Relaxed structures from a DFT study of an O vacancy in amorphous In-Ga-Zn oxide (In:Ga:Zn = 3:1:2)

They can include metastable forms and reference structures, such as a clean host or a free molecule. Learned potentials proposed many of the starting structures, and made any amorphous part.

A periodic cell (Ga12In36O95Zn24), relaxed in r2SCAN:
167
Lattice="12.8724 0 0 0 12.8724 0 0 0 12.8724" pbc="T T T"
O 8.352 9.405 0.038
O 0.723 2.978 0.121
O 8.863 5.136 0.247
O 4.63 2.254 0.289
In 2.717 11.689 0.338
In 1.753 7.548 0.411
Zn 8.213 11.441 0.432
In 11.696 11.84 0.534
Zn 2.353 1.978 0.699
Ga 11.878 2.476 0.913
O 11.906 4.934 1.047
In 5.761 0.775 1.206
Zn 8.457 2.417 1.209
Ga 7.164 5.345 1.185
O 7.486 7.147 1.371
Ga 11.928 8.617 1.38
O 12.137 0.694 1.542
Ga 4.971 7.486 1.484
Ga 0.877 4.508 1.56
O 10.433 7.551 1.553
In 4.647 3.935 1.674
Zn 10.145 4.954 1.763
O 3.196 7.301 1.79
O 7.075 3.7 1.94
O 10.195 2.87 1.986
O 2.599 3.703 1.957
In 7.518 9.14 2.007
O 2.293 0.583 2.084
O 0.73 8.452 2.129
O 11.548 10.301 2.083
Zn 4.258 10.66 2.128
O 7.464 11.157 2.1
O 7.515 1.129 2.323
O 5.453 5.821 2.266
O 5.471 8.999 2.455
O 12.784 2.97 2.666
O 5.057 12.418 2.781
O 4.975 2.373 3.092
O 1.119 5.618 3.159
In 0.542 0.87 3.324
O 9.14 5.454 3.303
In 2.149 7.932 3.524
Ga 11.121 2.89 3.581
In 9.802 7.368 3.634
O 3.27 9.888 3.615
In 3.652 0.887 3.676
In 7.114 12.409 3.677
In 6.938 2.716 3.78
O 8.676 9.058 3.758
Zn 2.347 3.974 4.073
In 12.343 10.017 4.101
O 0.757 11.78 4.133
Zn 5.569 5.879 4.242
O 11.671 7.785 4.359
O 11.598 1.406 4.637
In 5.023 9.003 4.593
O 2.1 2.003 4.665
O 8.898 11.919 4.738
O 8.932 2.651 4.766
O 4.077 4.674 4.784
In 12.732 5.894 4.792
O 3.664 7.317 4.805
O 11.246 4.25 4.888
O 6.423 10.68 4.875
O 6.402 7.463 4.974
O 6.802 4.401 5.135
O 1.07 8.994 5.12
Ga 8.241 10.247 5.062
O 6.707 1.02 5.21
Zn 10.601 12.664 5.195
In 8.943 4.743 5.295
In 2.317 10.844 5.257
O 3.598 12.667 5.546
O 1.652 5.046 5.774
O 9.284 6.79 5.776
O 11.481 11.052 5.826
Zn 5.217 3.832 6.128
Ga 3.233 6.01 6.053
Ga 8.168 1.602 6.164
Zn 5.231 11.673 6.162
O 4.116 10.042 6.252
In 11.02 2.668 6.419
O 9.811 0.943 6.721
In 2.663 1.368 6.705
In 7.544 7.487 6.672
O 12.638 6.518 6.83
O 8.45 9.603 6.788
Zn 10.809 7.159 6.876
O 4.568 2.407 7.221
In 0.695 8.478 7.2
Zn 10.234 10.324 7.23
O 0.501 0.809 7.337
O 9.454 3.972 7.263
O 1.496 10.629 7.263
O 4.471 5.35 7.376
O 2.593 7.372 7.405
Zn 4.172 8.629 7.521
Zn 0.951 5.032 7.621
O 12.338 3.659 7.703
O 11.441 8.887 7.652
O 7.45 2.189 7.805
In 12.703 11.76 7.791
O 6.237 11.976 7.768
O 2.058 2.979 7.913
O 6.118 8.389 7.927
O 7.381 5.82 8.096
In 5.703 1.041 8.344
Ga 0.456 2.254 8.474
Ga 7.667 3.942 8.524
In 7.16 10.254 8.522
O 10.762 11.774 8.486
O 3.434 0.33 8.638
Zn 9.674 0.67 8.632
Zn 5.613 6.411 8.664
O 10.247 6.516 8.669
In 3.763 3.925 8.792
In 10.794 4.439 9.027
In 2.837 11.238 8.996
O 10.776 2.162 9.235
O 3.422 9.28 9.171
O 1.979 5.205 9.369
O 0.483 8.179 9.434
O 5.944 3.888 9.503
In 2.41 7.25 9.62
O 8.889 9.684 9.649
In 11.047 8.229 9.673
O 0.897 11.43 9.747
Zn 8.622 6.352 9.765
O 8.529 12.702 9.901
O 8.847 4.324 9.971
O 4.498 6.916 10.127
O 0.516 2.068 10.289
O 5.53 1.044 10.44
O 6.159 10.214 10.43
Zn 3.422 1.161 10.517
In 10.111 11.386 10.54
O 12.242 4.696 10.551
O 3.406 3.154 10.729
Ga 11.557 1.791 10.846
O 11.405 9.836 10.908
In 1.347 3.959 11.122
O 7.543 7.19 11.069
In 4.369 9.157 11.072
Zn 7.643 9.178 11.141
In 0.584 9.671 11.075
O 3.686 11.229 11.122
Zn 5.483 11.963 11.133
O 11.768 0.022 11.246
Zn 0.814 12.8 11.157
Zn 7.762 0.756 11.305
O 10.377 6.939 11.273
In 5.647 3.103 11.454
O 2.353 8.474 11.519
Zn 5.767 6.485 11.567
Zn 9.139 3.723 11.786
O 2.391 0.617 12.053
In 12.033 6.011 12.148
O 7.68 2.421 12.208
O 10.761 2.64 12.244
O 5.2 8.046 12.63
O 12.653 8.055 12.587
O 0.72 11.151 12.636
O 9.807 11.954 12.563
O 6.664 12.512 12.558
O 5.811 4.889 12.663
O 1.328 5.562 12.684
In 9.03 7.347 12.783

A periodic cell (Ga12In36O95Zn24), relaxed in r2SCAN:
167
Lattice="12.8724 0 0 0 12.8724 0 0 0 12.8724" pbc="T T T"
O 0.752 3.003 0.126
O 8.363 9.401 0.054
O 4.635 2.245 0.297
O 8.865 5.13 0.257
In 2.707 11.689 0.325
In 1.731 7.594 0.422
Zn 8.215 11.384 0.466
In 11.645 11.908 0.482
Zn 2.356 1.981 0.698
Ga 11.892 2.536 0.913
O 11.9 4.887 1.032
In 5.77 0.761 1.2
Ga 7.157 5.343 1.178
Zn 8.461 2.434 1.259
O 7.503 7.137 1.384
Ga 11.903 8.666 1.355
O 12.135 0.733 1.519
Ga 4.941 7.492 1.484
Ga 0.897 4.541 1.568
O 10.447 7.55 1.558
In 4.653 3.926 1.671
Zn 10.146 4.963 1.773
O 3.167 7.327 1.795
O 10.203 2.883 2.002
O 2.603 3.731 1.993
O 7.066 3.712 1.966
In 7.508 9.116 2.035
O 11.487 10.356 2.019
O 2.295 0.594 2.083
Zn 4.23 10.66 2.128
O 7.498 11.133 2.145
O 0.699 8.557 2.151
O 7.504 1.13 2.343
O 5.434 5.829 2.252
O 5.457 8.998 2.453
O 12.803 2.989 2.683
O 5.056 12.409 2.773
O 4.962 2.377 3.108
O 1.089 5.702 3.137
In 0.539 0.873 3.309
O 9.156 5.456 3.318
In 2.112 7.921 3.53
Ga 11.138 2.895 3.589
In 9.812 7.37 3.645
O 3.259 9.886 3.618
In 3.652 0.877 3.678
In 7.1 12.408 3.693
In 6.919 2.716 3.802
O 8.673 9.047 3.779
In 12.358 10.018 4.049
Zn 2.372 3.947 4.09
O 0.759 11.78 4.108
Zn 5.565 5.878 4.234
O 11.673 7.801 4.37
O 11.6 1.403 4.633
In 5.003 9.002 4.594
O 2.103 1.993 4.675
O 8.921 2.649 4.772
O 4.084 4.677 4.801
In 12.725 5.897 4.797
O 3.648 7.316 4.801
O 8.882 11.926 4.768
O 11.251 4.246 4.903
O 6.411 10.677 4.886
O 6.39 7.464 4.97
O 6.801 4.411 5.146
O 1.063 9 5.124
Ga 8.229 10.248 5.069
O 6.696 1.017 5.226
Zn 10.601 12.661 5.186
In 8.945 4.737 5.304
In 2.309 10.845 5.257
O 3.597 12.66 5.545
O 1.649 5.044 5.755
O 9.285 6.785 5.787
O 11.488 11.045 5.795
Ga 3.229 6.013 6.055
Ga 8.171 1.589 6.165
Zn 5.224 3.842 6.151
Zn 5.223 11.67 6.18
O 4.106 10.04 6.258
In 11.03 2.662 6.431
O 9.82 0.942 6.721
In 2.672 1.368 6.713
In 7.537 7.48 6.667
O 12.638 6.519 6.834
O 8.445 9.6 6.796
Zn 10.806 7.154 6.893
O 4.577 2.41 7.237
In 0.684 8.485 7.201
Zn 10.243 10.321 7.189
O 0.485 0.826 7.329
O 9.459 3.972 7.273
O 1.489 10.633 7.264
O 4.464 5.355 7.389
O 2.582 7.374 7.408
Zn 4.162 8.629 7.526
Zn 0.96 5.032 7.617
O 12.341 3.667 7.713
O 11.433 8.888 7.663
O 7.469 2.176 7.813
In 12.701 11.773 7.777
O 6.225 11.973 7.789
O 2.063 2.992 7.912
O 6.112 8.385 7.926
O 7.376 5.816 8.105
In 5.719 1.049 8.367
Ga 0.465 2.262 8.477
Ga 7.675 3.933 8.532
In 7.157 10.244 8.525
O 10.757 11.769 8.461
O 3.399 0.332 8.62
Zn 9.653 0.686 8.631
Zn 5.609 6.423 8.667
O 10.243 6.519 8.685
In 3.769 3.928 8.811
In 10.797 4.444 9.036
In 2.834 11.242 9.001
O 10.776 2.162 9.236
O 3.42 9.283 9.178
O 1.976 5.218 9.372
O 0.47 8.195 9.446
O 5.958 3.858 9.513
In 2.403 7.263 9.629
In 11.029 8.243 9.686
O 8.888 9.663 9.657
O 0.885 11.435 9.741
Zn 8.611 6.348 9.769
O 8.53 12.714 9.91
O 8.85 4.323 9.982
O 4.494 6.92 10.133
O 0.517 2.064 10.292
O 5.444 1.047 10.441
O 6.17 10.216 10.439
Zn 3.397 1.171 10.51
In 10.098 11.376 10.495
O 12.246 4.694 10.562
O 3.392 3.167 10.741
Ga 11.564 1.794 10.843
O 11.377 9.846 10.955
In 1.357 3.972 11.126
O 7.542 7.182 11.086
In 4.37 9.174 11.082
In 0.569 9.688 11.074
O 3.707 11.246 11.119
Zn 5.524 12 11.112
Zn 0.811 12.804 11.15
O 11.757 0.016 11.245
Zn 7.638 9.167 11.155
O 10.384 6.943 11.285
Zn 8.094 0.646 11.545
In 5.697 3.037 11.456
O 2.348 8.498 11.526
Zn 5.755 6.466 11.57
Zn 9.145 3.72 11.797
O 2.379 0.621 12.055
O 7.732 2.38 12.249
O 10.77 2.638 12.243
In 12.037 6.013 12.155
O 9.692 12.12 12.502
O 5.194 8.034 12.63
O 12.645 8.067 12.59
O 0.697 11.172 12.629
O 6.684 12.498 12.57
O 5.832 4.858 12.651
O 1.323 5.595 12.702
In 9.035 7.338 12.794

A periodic cell (Ga12In36O95Zn24), relaxed in HSE06:
167
Lattice="12.8724 0 0 0 12.8724 0 0 0 12.8724" pbc="T T T"
O 8.306 9.382 0.036
O 0.675 2.966 0.116
O 4.696 2.24 0.301
O 8.852 5.142 0.251
In 2.732 11.685 0.321
In 1.751 7.503 0.408
Zn 8.228 11.416 0.418
In 11.729 11.799 0.58
Zn 2.307 1.967 0.717
Ga 11.857 2.419 0.923
O 11.904 4.986 1.077
In 5.788 0.737 1.179
Zn 8.44 2.439 1.22
Ga 7.143 5.347 1.17
O 7.456 7.147 1.361
Ga 11.937 8.578 1.413
Ga 4.974 7.492 1.485
O 12.124 0.655 1.573
Ga 0.853 4.468 1.558
O 10.399 7.585 1.563
In 4.648 3.915 1.676
Zn 10.131 4.95 1.764
O 3.197 7.36 1.793
O 2.607 3.681 1.885
O 10.194 2.869 1.993
O 7.076 3.72 1.962
In 7.509 9.14 2.007
O 2.279 0.591 2.12
O 0.724 8.309 2.134
O 11.621 10.269 2.132
Zn 4.284 10.692 2.136
O 7.459 11.159 2.093
O 7.498 1.142 2.32
O 5.426 5.814 2.254
O 5.472 9 2.468
O 12.77 2.927 2.647
O 5.072 12.461 2.782
O 4.955 2.431 3.156
O 1.111 5.485 3.182
In 0.542 0.869 3.35
O 9.159 5.474 3.322
In 2.19 8.047 3.517
Ga 11.13 2.894 3.581
In 9.808 7.379 3.644
O 3.283 9.945 3.633
In 3.655 0.919 3.674
In 7.137 12.417 3.668
In 6.928 2.718 3.786
O 8.644 9.037 3.762
Zn 2.333 3.998 4.079
Zn 5.579 5.874 4.228
In 12.327 10.049 4.157
O 0.748 11.802 4.18
O 11.673 7.774 4.362
In 5.029 9.023 4.602
O 11.589 1.421 4.655
O 2.103 2.02 4.675
O 8.915 11.902 4.699
O 8.917 2.676 4.773
O 4.062 4.724 4.797
In 12.745 5.901 4.78
O 3.632 7.375 4.822
O 11.255 4.255 4.874
O 6.428 10.697 4.869
O 6.367 7.464 4.999
O 6.793 4.398 5.138
O 1.064 9.036 5.117
Ga 8.242 10.25 5.056
O 6.735 1.019 5.204
Zn 10.584 12.677 5.224
In 8.928 4.756 5.291
In 2.319 10.88 5.28
O 3.595 12.697 5.544
O 1.654 5.079 5.799
O 9.266 6.794 5.792
O 11.461 11.056 5.851
Zn 5.187 3.855 6.13
Ga 3.227 6.042 6.052
Ga 8.158 1.649 6.181
O 4.122 10.071 6.246
Zn 5.24 11.701 6.151
In 11.001 2.7 6.4
O 9.795 0.976 6.728
In 2.66 1.384 6.706
In 7.533 7.5 6.668
O 12.64 6.532 6.811
O 8.443 9.613 6.781
Zn 10.807 7.146 6.88
O 4.556 2.414 7.23
O 9.46 3.982 7.248
In 0.698 8.477 7.191
Zn 10.232 10.305 7.282
O 1.493 10.629 7.277
O 0.534 0.792 7.368
O 4.445 5.359 7.393
O 2.591 7.398 7.416
Zn 4.157 8.672 7.528
Zn 0.939 5.036 7.622
O 12.332 3.648 7.695
O 11.452 8.87 7.66
O 7.413 2.23 7.801
In 12.716 11.758 7.811
O 6.23 11.997 7.776
O 2.055 2.977 7.922
O 6.112 8.404 7.912
O 7.38 5.837 8.105
In 5.687 1.055 8.346
Ga 0.451 2.253 8.475
Ga 7.637 3.963 8.543
In 7.133 10.263 8.513
O 10.789 11.779 8.497
Zn 9.724 0.672 8.637
O 3.44 0.325 8.656
Zn 5.602 6.429 8.65
O 10.28 6.495 8.685
In 3.744 3.932 8.8
In 10.792 4.416 9.027
In 2.832 11.25 9.019
O 3.413 9.302 9.185
O 10.801 2.175 9.25
O 1.973 5.21 9.379
O 0.504 8.164 9.432
O 5.926 3.902 9.522
In 2.42 7.248 9.616
O 8.844 9.756 9.636
In 11.146 8.157 9.674
Zn 8.644 6.35 9.771
O 0.906 11.419 9.766
O 8.601 12.744 9.941
O 8.848 4.321 9.962
O 4.494 6.933 10.123
O 0.517 2.084 10.289
O 5.549 1.045 10.436
O 6.13 10.198 10.417
Zn 3.42 1.175 10.529
In 10.13 11.373 10.547
O 12.229 4.706 10.558
O 3.401 3.162 10.732
O 11.43 9.813 10.83
Ga 11.569 1.798 10.861
In 1.33 3.962 11.123
O 7.553 7.19 11.066
In 4.35 9.157 11.079
Zn 7.638 9.178 11.117
In 0.589 9.658 11.089
O 3.685 11.228 11.135
Zn 5.493 11.948 11.12
Zn 0.803 12.787 11.176
O 11.767 0.037 11.268
Zn 7.727 0.788 11.278
O 10.381 6.946 11.293
In 5.645 3.117 11.463
O 2.342 8.456 11.526
Zn 5.767 6.503 11.566
Zn 9.136 3.729 11.784
O 2.387 0.615 12.066
O 7.675 2.441 12.208
In 12.023 6.003 12.164
O 10.752 2.632 12.256
O 6.692 12.497 12.538
O 5.178 8.05 12.629
O 12.649 8.049 12.599
O 0.729 11.133 12.646
O 9.879 11.808 12.594
O 5.805 4.896 12.656
O 1.315 5.541 12.674
In 9.017 7.351 12.788
